Relaxed point defects in Li2Sn2Cd13Te16 (P-42m)

Each is one defect in a periodic cell, named by the atoms that it adds and removes. Nearby atoms may have rearranged, and its site needn't be the most stable one. Unless it was free, the lattice is the bulk crystal's, which may come from another functional.

One interstitial H atom (Cd26HLi4Sn4Te32, charge +1), loosely relaxed in r2SCAN+rVV10:
67
Lattice="0 0 13.1637 13.1956 0 0 0 13.1956 0" pbc="T T T"
Cd 9.864 3.222 0.028
Sn 0.246 6.695 0.053
Cd 9.992 9.728 0.075
Te 1.475 1.605 1.525
Te 4.852 5.046 1.536
Te 5.188 11.702 1.539
Te 11.525 4.905 1.592
Te 8.2 8.21 1.646
Te 11.521 11.617 1.615
Te 1.947 8.631 1.901
Te 8.352 1.774 1.954
Cd 3.202 13.054 3.036
Cd 6.562 3.535 3.217
Cd 9.804 6.473 3.203
Li 13.166 0.004 3.296
Cd 13.154 3.306 3.3
Cd 3.319 6.64 3.347
Cd 6.636 9.942 3.289
Cd 13.171 10.01 3.336
Cd 9.929 13.136 3.446
H 3.352 2.999 3.544
Te 4.382 2.125 4.5
Te 11.332 8.356 4.683
Te 5.029 8.282 4.931
Te 11.645 1.599 5.017
Te 8.24 4.926 4.984
Te 1.495 5.123 4.967
Te 1.677 11.656 4.976
Te 8.257 11.526 5.099
Sn 6.393 0.167 6.429
Cd 3.408 9.968 6.517
Cd 9.785 3.132 6.555
Cd 6.609 6.615 6.563
Li 0.007 13.156 6.553
Cd 3.049 3.487 6.732
Cd 9.929 9.804 6.677
Sn 13.017 6.879 6.758
Te 1.578 1.513 8.127
Te 11.384 4.73 8.227
Te 5.009 4.901 8.176
Te 8.299 8.114 8.23
Te 11.713 11.471 8.16
Te 8.226 1.42 8.267
Te 5.055 11.537 8.264
Te 1.999 8.404 8.382
Cd 13.081 3.107 9.787
Cd 6.611 9.701 9.817
Cd 3.236 13.114 9.818
Cd 6.534 3.195 9.871
Cd 9.85 6.419 9.907
Cd 3.387 6.468 9.89
Cd 0.099 9.83 9.921
Cd 9.932 12.902 9.873
Li 13.175 13.127 9.9
Te 1.589 4.795 11.292
Te 4.716 1.696 11.443
Te 11.54 8.159 11.428
Te 8.36 11.183 11.442
Te 11.447 1.51 11.493
Te 8.177 4.822 11.539
Te 4.919 8.222 11.513
Te 1.607 11.594 11.6
Sn 6.917 0.231 12.937
Cd 6.601 6.628 13.096
Cd 3.453 10.019 13.145
Li 13.096 13.187 13.12
Cd 3.163 3.336 13.152

One interstitial H atom (Cd26HLi4Sn4Te32, charge -1), loosely relaxed in r2SCAN+rVV10:
67
Lattice="0 0 13.1637 13.1956 0 0 0 13.1956 0" pbc="T T T"
Cd 3.807 2.745 0.274
Sn 6.457 0.44 0.396
H 5.137 1.616 1.267
Te 11.759 5.168 1.49
Te 1.562 1.494 1.593
Te 4.997 5.025 1.598
Te 8.182 8.349 1.622
Te 11.498 11.637 1.577
Te 4.753 11.398 1.664
Te 1.632 8.254 1.825
Te 8.627 2.115 1.866
Cd 13.19 3.291 3.138
Cd 9.843 6.603 3.114
Cd 9.909 0.079 3.322
Cd 6.599 3.441 3.309
Cd 3.3 6.474 3.329
Cd 6.447 9.845 3.309
Cd 12.983 9.889 3.297
Cd 3.141 13.022 3.302
Li 13.156 13.142 3.303
Te 4.911 1.596 4.724
Te 8.126 11.626 4.847
Te 1.757 4.682 4.879
Te 8.321 5.037 4.947
Te 11.196 8.374 4.86
Te 11.672 1.668 4.952
Te 4.856 8.193 4.982
Te 1.485 11.457 5.027
Sn 0.275 6.911 6.362
Cd 10.181 3.554 6.516
Cd 3.414 3.123 6.588
Cd 6.609 6.617 6.56
Cd 9.72 10.041 6.603
Li 13.174 13.193 6.557
Sn 6.653 0.218 6.738
Cd 3.115 9.704 6.664
Te 1.609 1.539 8.129
Te 4.853 11.355 8.126
Te 4.989 4.906 8.156
Te 11.852 5.182 8.176
Te 8.204 8.263 8.193
Te 11.573 11.595 8.163
Te 8.717 2.006 8.333
Te 1.733 8.211 8.676
Cd 3.253 13.02 9.748
Cd 6.73 3.346 9.79
Cd 9.925 6.641 9.767
Cd 0.16 3.322 9.86
Cd 6.573 9.873 9.869
Cd 9.922 13.18 9.913
Li 13.186 13.188 9.854
Cd 13.021 9.901 9.972
Cd 3.358 6.274 10.066
Te 5.04 1.526 11.13
Te 8.044 11.711 11.386
Te 11.672 1.655 11.513
Te 8.297 5.034 11.477
Te 4.914 8.208 11.496
Te 11.209 8.429 11.531
Te 1.57 11.566 11.55
Te 1.999 4.433 11.695
Sn 0.277 6.734 12.768
Cd 10.092 3.478 13.04
Cd 6.639 6.675 13.126
Cd 3.189 9.773 13.126
Cd 9.604 10.153 13.09
Li 13.165 13.188 13.135

One interstitial H atom (Cd26HLi4Sn4Te32, atomic moments summing to 0.7 μB), loosely relaxed in r2SCAN+rVV10:
67
Lattice="0 0 13.1637 13.1956 0 0 0 13.1956 0" pbc="T T T"
Cd 9.669 10.101 0.009
Sn 6.278 0.475 0.28
Cd 3.706 2.884 0.319
H 5.143 1.598 1.222
Te 11.694 5.096 1.544
Te 1.574 1.478 1.573
Te 5.041 5.018 1.63
Te 8.198 8.299 1.631
Te 4.842 11.417 1.636
Te 11.551 11.617 1.588
Te 8.488 1.885 1.703
Te 1.652 8.262 1.792
Cd 0.005 3.255 3.148
Cd 9.844 6.592 3.166
Cd 9.908 0.004 3.307
Cd 6.648 3.386 3.308
Cd 3.299 6.476 3.326
Cd 6.514 9.827 3.317
Cd 13.027 9.88 3.322
Cd 3.174 13.019 3.28
Li 13.172 13.136 3.32
Te 4.908 1.604 4.702
Te 11.607 1.654 4.913
Te 1.747 4.682 4.86
Te 11.217 8.376 4.874
Te 8.144 11.602 4.867
Te 8.32 4.988 4.952
Te 4.864 8.212 4.957
Te 1.528 11.472 5.023
Sn 0.275 6.905 6.36
Cd 6.619 6.641 6.542
Li 13.149 13.193 6.544
Cd 3.406 3.129 6.564
Cd 10.162 3.516 6.554
Cd 9.732 10.021 6.632
Sn 6.655 0.229 6.713
Cd 3.171 9.744 6.672
Te 1.605 1.54 8.108
Te 4.985 4.924 8.12
Te 11.833 5.172 8.177
Te 8.189 8.28 8.232
Te 4.904 11.389 8.161
Te 11.546 11.615 8.19
Te 8.702 1.971 8.382
Te 1.736 8.245 8.632
Cd 3.24 13.026 9.73
Cd 0.144 3.319 9.833
Cd 6.736 3.4 9.766
Cd 9.929 6.642 9.769
Li 13.187 0.005 9.852
Cd 6.594 9.917 9.939
Cd 3.367 6.325 10.011
Cd 13.051 9.931 9.958
Cd 9.922 13.177 9.985
Te 4.91 1.694 11.134
Te 11.689 1.664 11.528
Te 8.306 5.032 11.487
Te 4.931 8.208 11.495
Te 11.234 8.451 11.513
Te 8.077 11.723 11.542
Te 1.977 4.502 11.636
Te 1.588 11.587 11.554
Sn 0.215 6.705 12.827
Cd 10.059 3.434 13.045
Cd 6.643 6.665 13.113
Cd 3.217 9.793 13.101
Li 13.168 13.184 13.125
